Relaxed surfaces of TcLiMg12Ni4O18 (P4/nmm)

Miller indices refer to the conventional cell with roughly a = 8.9 Å, c = 8.4 Å. A slab's termination, or an adsorbate's site, needn't be the most stable one. Unless it was free, the lattice is the bulk crystal's, which may come from another functional.

A (110) slab with CO added as an adsorbate (1 C, 4 Li, 48 Mg, 16 Ni, 73 O and 4 Tc atoms), relaxed in r2SCAN+U with the first 48 atoms held:
146
Lattice="8.4088 0 0 0 12.6255 0 0 0 25.0414" pbc="T T F"
O 1.058 0.001 5.95
O 5.255 0.001 5.929
O 3.148 6.314 5.928
O 7.345 6.315 5.95
Mg 3.238 0.001 6.018
Mg 7.277 0.002 6.012
Mg 1.067 2.124 6.038
O 3.152 2.095 6.026
O 7.365 2.1 6.017
O 1.037 4.215 6.017
O 5.251 4.221 6.026
Mg 7.336 4.192 6.038
Mg 1.126 6.314 6.011
Mg 5.166 6.314 6.018
O 1.037 8.413 6.017
O 5.251 8.408 6.026
Mg 7.337 8.437 6.037
Mg 1.066 10.504 6.038
O 3.152 10.533 6.027
O 7.366 10.528 6.017
Ni 5.248 2.091 6.072
Ni 3.155 4.225 6.072
Ni 3.156 8.404 6.072
Ni 5.248 10.538 6.072
Tc 1.053 0.001 8.097
O 3.087 0.002 8.12
Li 5.256 0.001 8.127
O 7.42 0.001 8.115
O 1.047 2.13 8.124
Mg 3.215 2.114 8.113
O 5.259 2.139 8.125
Mg 7.297 2.096 8.115
Mg 1.106 4.218 8.115
O 3.145 4.177 8.125
Mg 5.19 4.201 8.113
O 7.355 4.184 8.126
O 0.977 6.314 8.115
Li 3.163 6.313 8.128
O 5.311 6.314 8.121
Tc 7.348 6.313 8.098
Mg 1.107 8.409 8.115
Mg 5.189 8.427 8.113
O 7.355 8.442 8.124
O 3.144 8.451 8.125
O 1.047 10.497 8.125
Mg 3.214 10.514 8.113
O 5.259 10.489 8.125
Mg 7.297 10.53 8.115
O 1.047 0.001 10.239
Mg 3.216 0.001 10.228
Mg 7.295 0.001 10.216
Mg 1.066 2.115 10.23
O 3.146 2.097 10.208
Ni 5.249 2.096 10.214
O 7.371 2.1 10.215
O 1.033 4.215 10.217
Ni 3.153 4.218 10.215
O 5.257 4.218 10.209
Mg 7.337 4.2 10.231
Mg 1.108 6.313 10.216
Mg 5.187 6.313 10.23
O 7.356 6.313 10.24
O 1.033 8.412 10.215
Ni 3.154 8.408 10.214
O 5.257 8.409 10.208
Mg 7.337 8.426 10.229
Mg 1.066 10.513 10.229
O 3.146 10.531 10.207
Ni 5.249 10.531 10.213
O 7.37 10.527 10.214
O 5.258 0.001 10.255
O 3.144 6.313 10.257
Mg 1.108 0.002 12.324
O 3.145 0.001 12.283
Mg 5.187 0.001 12.31
O 7.356 0.001 12.3
O 1.033 2.102 12.327
Ni 3.154 2.096 12.327
O 5.257 2.096 12.331
Mg 7.337 2.115 12.311
Mg 1.066 4.199 12.315
O 3.145 4.218 12.334
Ni 5.249 4.218 12.328
O 7.372 4.214 12.327
O 1.047 6.313 12.306
Mg 3.216 6.312 12.312
O 5.258 6.313 12.285
Mg 7.296 6.313 12.325
Mg 1.066 8.427 12.31
O 3.146 8.408 12.331
Ni 5.249 8.409 12.325
O 7.37 8.412 12.324
O 1.033 10.526 12.323
Ni 3.154 10.531 12.324
O 5.257 10.531 12.33
Mg 7.337 10.513 12.309
Li 3.154 0.004 14.407
O 5.313 0 14.417
Tc 7.349 0 14.441
Mg 1.106 2.099 14.43
O 3.145 2.136 14.415
Mg 5.189 2.114 14.426
O 7.355 2.13 14.415
O 1.048 4.187 14.432
Mg 3.211 4.199 14.432
O 5.259 4.177 14.414
Mg 7.301 4.217 14.43
Tc 1.054 6.31 14.449
O 3.089 6.314 14.42
Li 5.249 6.309 14.406
O 7.423 6.314 14.426
O 1.047 8.44 14.413
Mg 3.214 8.426 14.425
Mg 7.296 8.411 14.423
O 5.259 8.452 14.414
Mg 1.106 10.531 14.421
O 3.144 10.488 14.413
Mg 5.188 10.514 14.425
O 7.355 10.497 14.413
O 0.98 12.624 14.421
Mg 5.165 -0.001 16.52
O 1.037 2.082 16.517
Ni 3.157 2.085 16.467
O 5.251 2.09 16.513
Mg 7.335 2.118 16.498
O 3.164 4.221 16.512
Ni 5.247 4.224 16.467
O 7.353 4.215 16.527
Mg 3.242 6.317 16.516
Mg 7.271 6.318 16.521
Mg 1.067 8.444 16.498
O 3.152 8.41 16.512
Ni 5.247 8.406 16.467
O 7.365 8.415 16.521
O 1.037 10.528 16.52
Ni 3.156 10.537 16.466
O 5.251 10.532 16.512
Mg 7.335 10.505 16.5
Mg 1.127 12.623 16.525
Mg 1.073 4.174 16.566
O 1.057 6.334 16.585
O 5.255 6.319 16.614
O 3.149 12.623 16.612
O 7.343 12.622 16.588
C 0.894 4.497 18.923
O 0.695 4.908 19.954

A (110) slab with CO added as an adsorbate (1 C, 4 Li, 48 Mg, 16 Ni, 73 O and 4 Tc atoms), relaxed in r2SCAN+U with the first 48 atoms held:
146
Lattice="8.4088 0 0 0 12.6255 0 0 0 25.0414" pbc="T T F"
O 1.058 0.001 5.95
O 5.255 0.001 5.929
O 3.148 6.314 5.928
O 7.345 6.315 5.95
Mg 3.238 0.001 6.018
Mg 7.277 0.002 6.012
Mg 1.067 2.124 6.038
O 3.152 2.095 6.026
O 7.365 2.1 6.017
O 1.037 4.215 6.017
O 5.251 4.221 6.026
Mg 7.336 4.192 6.038
Mg 1.126 6.314 6.011
Mg 5.166 6.314 6.018
O 1.037 8.413 6.017
O 5.251 8.408 6.026
Mg 7.337 8.437 6.037
Mg 1.066 10.504 6.038
O 3.152 10.533 6.027
O 7.366 10.528 6.017
Ni 5.248 2.091 6.072
Ni 3.155 4.225 6.072
Ni 3.156 8.404 6.072
Ni 5.248 10.538 6.072
Tc 1.053 0.001 8.097
O 3.087 0.002 8.12
Li 5.256 0.001 8.127
O 7.42 0.001 8.115
O 1.047 2.13 8.124
Mg 3.215 2.114 8.113
O 5.259 2.139 8.125
Mg 7.297 2.096 8.115
Mg 1.106 4.218 8.115
O 3.145 4.177 8.125
Mg 5.19 4.201 8.113
O 7.355 4.184 8.126
O 0.977 6.314 8.115
Li 3.163 6.313 8.128
O 5.311 6.314 8.121
Tc 7.348 6.313 8.098
Mg 1.107 8.409 8.115
Mg 5.189 8.427 8.113
O 7.355 8.442 8.124
O 3.144 8.451 8.125
O 1.047 10.497 8.125
Mg 3.214 10.514 8.113
O 5.259 10.489 8.125
Mg 7.297 10.53 8.115
O 1.048 0.001 10.239
Mg 3.218 0.001 10.228
Mg 7.297 0.001 10.216
Mg 1.067 2.115 10.229
O 3.147 2.097 10.208
Ni 5.251 2.096 10.214
O 7.372 2.101 10.216
O 1.034 4.215 10.216
Ni 3.155 4.219 10.214
O 5.258 4.219 10.21
Mg 7.338 4.201 10.23
Mg 1.108 6.314 10.217
Mg 5.189 6.314 10.23
O 7.356 6.314 10.238
O 1.033 8.413 10.216
Ni 3.155 8.409 10.215
O 5.258 8.409 10.209
Mg 7.337 8.426 10.23
Mg 1.067 10.513 10.23
O 3.146 10.531 10.208
Ni 5.25 10.531 10.214
O 7.371 10.526 10.216
O 5.26 0.001 10.256
O 3.145 6.314 10.259
Mg 1.11 0.001 12.323
O 3.147 0.001 12.284
Mg 5.19 0.001 12.311
O 7.358 0.001 12.301
O 1.036 2.101 12.325
Ni 3.157 2.096 12.326
O 5.26 2.096 12.332
Mg 7.34 2.116 12.312
Mg 1.068 4.2 12.311
O 3.148 4.218 12.333
Ni 5.253 4.219 12.329
O 7.373 4.216 12.327
O 1.047 6.314 12.307
Mg 3.22 6.313 12.315
O 5.262 6.314 12.286
Mg 7.297 6.313 12.324
Mg 1.067 8.427 12.311
O 3.147 8.409 12.332
Ni 5.251 8.408 12.328
O 7.372 8.411 12.328
O 1.035 10.527 12.325
Ni 3.156 10.531 12.325
O 5.259 10.531 12.332
Mg 7.339 10.511 12.312
O 0.986 0.001 14.424
Li 3.157 0 14.409
O 5.317 0.001 14.419
Tc 7.353 0.002 14.443
Mg 1.111 2.096 14.423
O 3.149 2.139 14.415
Mg 5.195 2.112 14.426
O 7.361 2.132 14.416
O 1.053 4.187 14.416
Mg 3.22 4.201 14.426
O 5.264 4.175 14.419
Mg 7.301 4.225 14.433
O 3.092 6.313 14.42
Li 5.263 6.315 14.427
O 7.428 6.313 14.429
O 1.051 8.439 14.417
Mg 3.218 8.425 14.426
Mg 7.298 8.403 14.434
O 5.261 8.452 14.417
Mg 1.109 10.531 14.423
O 3.147 10.488 14.414
Mg 5.193 10.514 14.426
O 7.359 10.497 14.414
Tc 1.054 6.312 14.451
Mg 1.132 0 16.527
Mg 5.171 0 16.521
O 1.046 2.096 16.521
Ni 3.162 2.087 16.467
O 5.257 2.094 16.514
Mg 7.343 2.12 16.503
Mg 1.079 4.182 16.496
O 3.161 4.216 16.514
Ni 5.253 4.223 16.469
O 7.378 4.204 16.528
Mg 3.242 6.313 16.521
Mg 1.072 8.443 16.499
O 3.157 8.411 16.514
Ni 5.251 8.405 16.468
O 7.373 8.423 16.525
O 1.044 10.53 16.522
Ni 3.16 10.539 16.467
O 5.254 10.533 16.514
Mg 7.341 10.505 16.501
O 3.154 0.001 16.612
O 7.351 0 16.591
O 1.08 6.314 16.591
O 5.251 6.314 16.612
Mg 7.275 6.318 16.595
C 7.75 6.107 18.982
O 8.218 5.868 19.979

A (110) slab with CO added as an adsorbate (1 C, 4 Li, 48 Mg, 16 Ni, 73 O and 4 Tc atoms), relaxed in r2SCAN+U with the first 48 atoms held:
146
Lattice="8.4088 0 0 0 12.6255 0 0 0 25.0414" pbc="T T F"
O 1.058 0.001 5.95
O 5.255 0.001 5.929
O 3.148 6.314 5.928
O 7.345 6.315 5.95
Mg 3.238 0.001 6.018
Mg 7.277 0.002 6.012
Mg 1.067 2.124 6.038
O 3.152 2.095 6.026
O 7.365 2.1 6.017
O 1.037 4.215 6.017
O 5.251 4.221 6.026
Mg 7.336 4.192 6.038
Mg 1.126 6.314 6.011
Mg 5.166 6.314 6.018
O 1.037 8.413 6.017
O 5.251 8.408 6.026
Mg 7.337 8.437 6.037
Mg 1.066 10.504 6.038
O 3.152 10.533 6.027
O 7.366 10.528 6.017
Ni 5.248 2.091 6.072
Ni 3.155 4.225 6.072
Ni 3.156 8.404 6.072
Ni 5.248 10.538 6.072
Tc 1.053 0.001 8.097
O 3.087 0.002 8.12
Li 5.256 0.001 8.127
O 7.42 0.001 8.115
O 1.047 2.13 8.124
Mg 3.215 2.114 8.113
O 5.259 2.139 8.125
Mg 7.297 2.096 8.115
Mg 1.106 4.218 8.115
O 3.145 4.177 8.125
Mg 5.19 4.201 8.113
O 7.355 4.184 8.126
O 0.977 6.314 8.115
Li 3.163 6.313 8.128
O 5.311 6.314 8.121
Tc 7.348 6.313 8.098
Mg 1.107 8.409 8.115
Mg 5.189 8.427 8.113
O 7.355 8.442 8.124
O 3.144 8.451 8.125
O 1.047 10.497 8.125
Mg 3.214 10.514 8.113
O 5.259 10.489 8.125
Mg 7.297 10.53 8.115
O 1.047 0.002 10.238
Mg 3.217 0.002 10.228
Mg 7.295 0.002 10.215
Mg 1.066 2.115 10.23
O 3.147 2.097 10.209
Ni 5.249 2.098 10.216
O 7.37 2.101 10.216
O 1.033 4.214 10.217
Ni 3.155 4.218 10.216
O 5.257 4.218 10.213
Mg 7.336 4.2 10.232
Mg 1.108 6.312 10.215
Mg 5.187 6.312 10.231
O 7.355 6.312 10.24
O 1.033 8.412 10.214
Ni 3.154 8.408 10.213
O 5.257 8.408 10.208
Mg 7.337 8.426 10.228
Mg 1.066 10.513 10.228
O 3.146 10.531 10.207
Ni 5.249 10.531 10.213
O 7.37 10.527 10.214
O 5.258 0.002 10.256
O 3.145 6.313 10.257
Mg 1.108 0.001 12.322
O 3.145 0.001 12.283
Mg 5.187 0.003 12.31
O 7.356 0.001 12.299
O 1.033 2.101 12.324
Ni 3.155 2.097 12.327
O 5.257 2.099 12.337
Mg 7.337 2.116 12.312
Mg 1.067 4.2 12.314
O 3.15 4.218 12.337
Ni 5.249 4.218 12.341
O 7.367 4.214 12.33
O 1.047 6.313 12.299
Mg 3.217 6.312 12.312
O 5.258 6.311 12.288
Mg 7.294 6.312 12.325
Mg 1.066 8.426 12.308
O 3.146 8.409 12.329
Ni 5.249 8.408 12.325
O 7.37 8.412 12.323
O 1.033 10.527 12.321
Ni 3.154 10.531 12.323
O 5.257 10.531 12.328
Mg 7.337 10.513 12.307
O 0.981 -0.001 14.42
Tc 7.349 -0.001 14.439
Mg 1.107 2.097 14.421
O 3.145 2.137 14.416
Mg 5.19 2.116 14.435
O 7.357 2.128 14.414
O 1.049 4.185 14.413
Mg 3.222 4.201 14.439
Mg 7.29 4.218 14.435
Tc 1.053 6.314 14.439
O 3.089 6.316 14.418
Li 5.25 6.303 14.422
O 7.422 6.316 14.424
O 1.047 8.443 14.411
Mg 3.214 8.429 14.421
Mg 7.295 8.411 14.42
O 5.258 8.454 14.413
Mg 1.106 10.53 14.419
O 3.144 10.49 14.411
Mg 5.189 10.514 14.422
O 7.356 10.497 14.411
Li 3.154 12.624 14.402
O 5.314 12.622 14.415
O 5.259 4.177 14.463
O 1.04 2.091 16.52
Ni 3.149 2.074 16.461
O 5.252 2.06 16.51
Mg 7.344 2.112 16.492
Mg 1.061 4.191 16.499
O 3.124 4.221 16.518
O 7.39 4.212 16.521
Mg 3.23 6.326 16.505
Mg 7.28 6.321 16.516
Mg 1.065 8.44 16.497
O 3.148 8.413 16.509
Ni 5.247 8.413 16.466
O 7.368 8.417 16.519
O 1.038 10.527 16.518
Ni 3.153 10.536 16.464
O 5.252 10.533 16.511
Mg 7.338 10.503 16.498
Mg 1.125 12.62 16.524
Mg 5.165 12.616 16.518
Ni 5.251 4.201 16.586
O 1.057 6.322 16.586
O 5.253 6.348 16.617
O 3.146 12.62 16.612
O 7.351 12.619 16.587
C 5.086 4.316 18.584
O 4.825 4.523 19.663

A (110) slab with H2O added as an adsorbate (2 H, 4 Li, 48 Mg, 16 Ni, 73 O and 4 Tc atoms), relaxed in r2SCAN+U with the first 48 atoms held:
147
Lattice="8.4088 0 0 0 12.6255 0 0 0 25.0414" pbc="T T F"
O 1.058 0.001 5.95
O 5.255 0.001 5.929
O 3.148 6.314 5.928
O 7.345 6.315 5.95
Mg 3.238 0.001 6.018
Mg 7.277 0.002 6.012
Mg 1.067 2.124 6.038
O 3.152 2.095 6.026
O 7.365 2.1 6.017
O 1.037 4.215 6.017
O 5.251 4.221 6.026
Mg 7.336 4.192 6.038
Mg 1.126 6.314 6.011
Mg 5.166 6.314 6.018
O 1.037 8.413 6.017
O 5.251 8.408 6.026
Mg 7.337 8.437 6.037
Mg 1.066 10.504 6.038
O 3.152 10.533 6.027
O 7.366 10.528 6.017
Ni 5.248 2.091 6.072
Ni 3.155 4.225 6.072
Ni 3.156 8.404 6.072
Ni 5.248 10.538 6.072
Tc 1.053 0.001 8.097
O 3.087 0.002 8.12
Li 5.256 0.001 8.127
O 7.42 0.001 8.115
O 1.047 2.13 8.124
Mg 3.215 2.114 8.113
O 5.259 2.139 8.125
Mg 7.297 2.096 8.115
Mg 1.106 4.218 8.115
O 3.145 4.177 8.125
Mg 5.19 4.201 8.113
O 7.355 4.184 8.126
O 0.977 6.314 8.115
Li 3.163 6.313 8.128
O 5.311 6.314 8.121
Tc 7.348 6.313 8.098
Mg 1.107 8.409 8.115
Mg 5.189 8.427 8.113
O 7.355 8.442 8.124
O 3.144 8.451 8.125
O 1.047 10.497 8.125
Mg 3.214 10.514 8.113
O 5.259 10.489 8.125
Mg 7.297 10.53 8.115
O 1.048 0.002 10.239
Mg 3.216 0.002 10.229
Mg 7.295 0.003 10.216
Mg 1.065 2.114 10.231
O 3.146 2.097 10.21
Ni 5.25 2.096 10.216
O 7.37 2.101 10.217
O 1.033 4.214 10.216
Ni 3.154 4.218 10.214
O 5.257 4.218 10.21
Mg 7.337 4.198 10.231
Mg 1.108 6.313 10.214
Mg 5.187 6.313 10.229
O 7.355 6.312 10.24
O 1.033 8.413 10.214
Ni 3.154 8.409 10.213
O 5.257 8.409 10.208
Mg 7.337 8.427 10.229
Mg 1.066 10.514 10.228
O 3.146 10.532 10.207
Ni 5.249 10.533 10.213
O 7.37 10.527 10.214
O 5.258 0.002 10.256
O 3.145 6.313 10.255
Mg 1.107 0.002 12.324
O 3.145 0.002 12.284
Mg 5.188 0.004 12.313
O 7.356 0.003 12.296
O 1.031 2.101 12.329
Ni 3.155 2.096 12.33
O 5.259 2.097 12.338
Mg 7.337 2.112 12.32
Mg 1.065 4.199 12.312
O 3.147 4.218 12.333
Ni 5.251 4.216 12.328
O 7.37 4.211 12.33
O 1.047 6.313 12.299
Mg 3.215 6.313 12.309
O 5.258 6.312 12.285
Mg 7.296 6.311 12.324
Mg 1.066 8.428 12.307
O 3.146 8.409 12.329
Ni 5.25 8.409 12.323
O 7.37 8.413 12.322
O 1.033 10.527 12.322
Ni 3.154 10.532 12.324
O 5.257 10.532 12.33
Mg 7.337 10.516 12.308
O 0.982 -0.001 14.425
Li 3.152 0.002 14.409
O 5.311 0.003 14.424
Tc 7.35 0.001 14.443
Mg 1.102 2.095 14.431
O 3.147 2.139 14.417
Mg 5.197 2.112 14.444
O 7.352 2.129 14.448
O 1.049 4.185 14.416
Mg 3.213 4.2 14.424
O 5.26 4.173 14.42
Mg 7.299 4.21 14.437
Tc 1.054 6.315 14.439
O 3.09 6.315 14.416
Li 5.25 6.321 14.397
O 7.423 6.316 14.421
O 1.048 8.443 14.411
Mg 3.214 8.427 14.422
O 5.259 8.449 14.412
Mg 7.298 8.412 14.419
Mg 1.106 10.531 14.421
O 3.145 10.488 14.411
Mg 5.189 10.512 14.421
O 7.355 10.496 14.41
O 1.059 2.103 16.521
Ni 3.138 2.086 16.468
Mg 1.072 4.203 16.495
O 3.154 4.234 16.513
O 7.367 4.242 16.53
Ni 5.241 4.254 16.456
Mg 3.234 6.324 16.518
Mg 7.279 6.326 16.52
Mg 1.067 8.44 16.498
O 3.152 8.409 16.51
Ni 5.247 8.408 16.464
O 7.366 8.414 16.519
O 1.037 10.523 16.519
Ni 3.153 10.533 16.464
O 5.25 10.525 16.508
Mg 7.338 10.503 16.499
Mg 1.126 12.617 16.531
Mg 5.162 12.604 16.515
O 5.209 2.094 16.555
Mg 7.388 2.11 16.605
O 1.061 6.322 16.588
O 5.254 6.321 16.616
O 3.146 12.615 16.61
O 7.345 12.611 16.572
H 5.898 2.236 18.224
O 6.769 2.223 18.691
H 6.911 3.136 18.962

A (110) slab with H2O added as an adsorbate (2 H, 4 Li, 48 Mg, 16 Ni, 73 O and 4 Tc atoms), relaxed in r2SCAN+U with the first 48 atoms held:
147
Lattice="8.4088 0 0 0 12.6255 0 0 0 25.0414" pbc="T T F"
O 1.058 0.001 5.95
O 5.255 0.001 5.929
O 3.148 6.314 5.928
O 7.345 6.315 5.95
Mg 3.238 0.001 6.018
Mg 7.277 0.002 6.012
Mg 1.067 2.124 6.038
O 3.152 2.095 6.026
O 7.365 2.1 6.017
O 1.037 4.215 6.017
O 5.251 4.221 6.026
Mg 7.336 4.192 6.038
Mg 1.126 6.314 6.011
Mg 5.166 6.314 6.018
O 1.037 8.413 6.017
O 5.251 8.408 6.026
Mg 7.337 8.437 6.037
Mg 1.066 10.504 6.038
O 3.152 10.533 6.027
O 7.366 10.528 6.017
Ni 5.248 2.091 6.072
Ni 3.155 4.225 6.072
Ni 3.156 8.404 6.072
Ni 5.248 10.538 6.072
Tc 1.053 0.001 8.097
O 3.087 0.002 8.12
Li 5.256 0.001 8.127
O 7.42 0.001 8.115
O 1.047 2.13 8.124
Mg 3.215 2.114 8.113
O 5.259 2.139 8.125
Mg 7.297 2.096 8.115
Mg 1.106 4.218 8.115
O 3.145 4.177 8.125
Mg 5.19 4.201 8.113
O 7.355 4.184 8.126
O 0.977 6.314 8.115
Li 3.163 6.313 8.128
O 5.311 6.314 8.121
Tc 7.348 6.313 8.098
Mg 1.107 8.409 8.115
Mg 5.189 8.427 8.113
O 7.355 8.442 8.124
O 3.144 8.451 8.125
O 1.047 10.497 8.125
Mg 3.214 10.514 8.113
O 5.259 10.489 8.125
Mg 7.297 10.53 8.115
O 1.047 0.001 10.24
Mg 3.215 0.001 10.23
Mg 7.295 0.001 10.217
Mg 1.066 2.113 10.23
O 3.146 2.096 10.209
Ni 5.249 2.096 10.214
O 7.37 2.1 10.216
O 1.033 4.213 10.215
Ni 3.154 4.218 10.214
O 5.257 4.218 10.208
Mg 7.337 4.199 10.23
Mg 1.108 6.313 10.215
Mg 5.187 6.314 10.229
O 7.355 6.313 10.239
O 1.033 8.414 10.215
Ni 3.154 8.409 10.214
O 5.257 8.409 10.208
Mg 7.337 8.428 10.229
Mg 1.066 10.514 10.23
O 3.146 10.532 10.209
Ni 5.249 10.532 10.214
O 7.37 10.527 10.216
O 5.258 0.001 10.257
O 3.145 6.314 10.255
Mg 1.106 0.001 12.33
O 3.143 0.001 12.286
Mg 5.187 0 12.313
O 7.357 0.001 12.301
O 1.034 2.098 12.328
Ni 3.153 2.095 12.327
O 5.257 2.095 12.332
Mg 7.338 2.113 12.312
Mg 1.066 4.198 12.311
O 3.146 4.216 12.331
Ni 5.249 4.218 12.324
O 7.37 4.213 12.324
O 1.047 6.313 12.299
Mg 3.215 6.314 12.309
O 5.258 6.313 12.283
Mg 7.295 6.314 12.323
Mg 1.066 8.429 12.311
O 3.146 8.41 12.331
Ni 5.249 8.409 12.325
O 7.37 8.413 12.323
O 1.033 10.529 12.328
Ni 3.153 10.532 12.327
O 5.256 10.531 12.331
Mg 7.338 10.513 12.312
O 0.98 0.003 14.446
O 5.313 0.001 14.421
Tc 7.353 0.001 14.445
Mg 1.106 2.088 14.438
O 3.145 2.132 14.42
Mg 5.19 2.112 14.425
O 7.355 2.131 14.418
O 1.048 4.184 14.412
Mg 3.213 4.201 14.423
O 5.258 4.175 14.413
Mg 7.297 4.219 14.421
Tc 1.054 6.314 14.439
O 3.09 6.313 14.417
Li 5.249 6.315 14.404
O 7.422 6.313 14.422
O 1.048 8.441 14.411
Mg 3.213 8.427 14.423
Mg 7.297 8.41 14.422
O 5.258 8.45 14.412
Mg 1.106 10.538 14.434
O 3.146 10.495 14.419
Mg 5.19 10.514 14.427
O 7.352 10.497 14.417
Li 3.139 12.623 14.406
O 1.037 2.12 16.529
Ni 3.16 2.106 16.463
O 5.25 2.101 16.514
Mg 7.333 2.133 16.499
Mg 1.064 4.199 16.495
O 3.152 4.221 16.511
Ni 5.249 4.23 16.464
O 7.363 4.22 16.521
Mg 3.237 6.315 16.519
Mg 7.275 6.316 16.526
Mg 1.065 8.435 16.5
O 3.153 8.405 16.508
Ni 5.248 8.399 16.465
O 7.363 8.407 16.519
O 1.038 10.51 16.507
Ni 3.155 10.52 16.469
O 5.251 10.525 16.513
Mg 7.337 10.493 16.507
Mg 5.189 12.623 16.521
O 7.327 0.002 16.586
O 1.059 6.315 16.587
O 5.253 6.313 16.611
Mg 1.066 12.614 16.643
O 3.18 0.001 16.685
H 2.475 0.048 18.28
O 1.599 0.028 18.758
H 1.484 0.913 19.116

A (110) slab (4 Li, 48 Mg, 16 Ni, 72 O and 4 Tc atoms), relaxed in r2SCAN+U with the first 48 atoms held:
144
Lattice="8.4088 0 0 0 12.6255 0 0 0 25.0414" pbc="T T F"
O 1.058 0.001 5.95
O 5.255 0.001 5.929
O 3.148 6.314 5.928
O 7.345 6.315 5.95
Mg 3.238 0.001 6.018
Mg 7.277 0.002 6.012
Mg 1.067 2.124 6.038
O 3.152 2.095 6.026
O 7.365 2.1 6.017
O 1.037 4.215 6.017
O 5.251 4.221 6.026
Mg 7.336 4.192 6.038
Mg 1.126 6.314 6.011
Mg 5.166 6.314 6.018
O 1.037 8.413 6.017
O 5.251 8.408 6.026
Mg 7.337 8.437 6.037
Mg 1.066 10.504 6.038
O 3.152 10.533 6.027
O 7.366 10.528 6.017
Ni 5.248 2.091 6.072
Ni 3.155 4.225 6.072
Ni 3.156 8.404 6.072
Ni 5.248 10.538 6.072
Tc 1.053 0.001 8.097
O 3.087 0.002 8.12
Li 5.256 0.001 8.127
O 7.42 0.001 8.115
O 1.047 2.13 8.124
Mg 3.215 2.114 8.113
O 5.259 2.139 8.125
Mg 7.297 2.096 8.115
Mg 1.106 4.218 8.115
O 3.145 4.177 8.125
Mg 5.19 4.201 8.113
O 7.355 4.184 8.126
O 0.977 6.314 8.115
Li 3.163 6.313 8.128
O 5.311 6.314 8.121
Tc 7.348 6.313 8.098
Mg 1.107 8.409 8.115
Mg 5.189 8.427 8.113
O 7.355 8.442 8.124
O 3.144 8.451 8.125
O 1.047 10.497 8.125
Mg 3.214 10.514 8.113
O 5.259 10.489 8.125
Mg 7.297 10.53 8.115
O 1.047 0.001 10.239
Mg 3.216 0.001 10.229
Mg 7.295 0.001 10.216
Mg 1.066 2.114 10.23
O 3.146 2.096 10.208
Ni 5.249 2.096 10.214
O 7.37 2.1 10.216
O 1.033 4.214 10.215
Ni 3.154 4.218 10.214
O 5.257 4.218 10.209
Mg 7.337 4.2 10.23
Mg 1.108 6.313 10.215
Mg 5.187 6.314 10.23
O 7.355 6.313 10.239
O 1.033 8.413 10.215
Ni 3.154 8.409 10.214
O 5.257 8.409 10.209
Mg 7.337 8.427 10.23
Mg 1.066 10.513 10.23
O 3.146 10.531 10.208
Ni 5.249 10.531 10.214
O 7.37 10.527 10.215
O 5.259 0.001 10.256
O 3.145 6.314 10.256
Mg 1.108 0.001 12.325
O 3.145 0.001 12.284
Mg 5.187 0.001 12.311
O 7.356 0.001 12.302
O 1.033 2.1 12.325
Ni 3.154 2.096 12.326
O 5.257 2.096 12.332
Mg 7.337 2.114 12.311
Mg 1.066 4.2 12.311
O 3.146 4.218 12.332
Ni 5.249 4.218 12.327
O 7.37 4.214 12.325
O 1.047 6.313 12.301
Mg 3.216 6.314 12.311
O 5.258 6.313 12.285
Mg 7.295 6.313 12.325
Mg 1.066 8.427 12.311
O 3.146 8.409 12.332
Ni 5.249 8.409 12.326
O 7.37 8.413 12.325
O 1.033 10.527 12.325
Ni 3.154 10.531 12.326
O 5.257 10.531 12.332
Mg 7.337 10.512 12.311
O 0.981 0.001 14.425
Li 3.153 0.001 14.411
O 5.314 0 14.42
Tc 7.349 0.001 14.443
Mg 1.107 2.096 14.426
O 3.145 2.138 14.416
Mg 5.189 2.113 14.427
O 7.356 2.13 14.416
O 1.048 4.184 14.416
Mg 3.214 4.201 14.427
O 5.259 4.176 14.416
Mg 7.297 4.218 14.426
Tc 1.054 6.313 14.443
O 3.089 6.314 14.42
Li 5.249 6.314 14.41
O 7.422 6.313 14.425
O 1.047 8.443 14.416
Mg 3.214 8.426 14.427
Mg 7.297 8.409 14.426
O 5.259 8.451 14.416
Mg 1.106 10.53 14.426
O 3.145 10.489 14.416
Mg 5.189 10.514 14.427
O 7.355 10.497 14.416
Mg 1.127 0.001 16.53
Mg 5.165 0.001 16.523
O 1.038 2.1 16.524
Ni 3.156 2.09 16.469
O 5.252 2.094 16.515
Mg 7.336 2.123 16.503
Mg 1.066 4.191 16.503
O 3.152 4.22 16.514
Ni 5.248 4.224 16.469
O 7.365 4.215 16.524
Mg 3.238 6.313 16.523
Mg 7.276 6.313 16.53
Mg 1.066 8.436 16.503
O 3.152 8.407 16.514
Ni 5.247 8.403 16.469
O 7.365 8.412 16.524
O 1.038 10.527 16.523
Ni 3.155 10.537 16.469
O 5.251 10.532 16.515
Mg 7.336 10.504 16.503
O 3.148 0.001 16.613
O 7.346 0.001 16.592
O 1.058 6.313 16.591
O 5.255 6.313 16.614
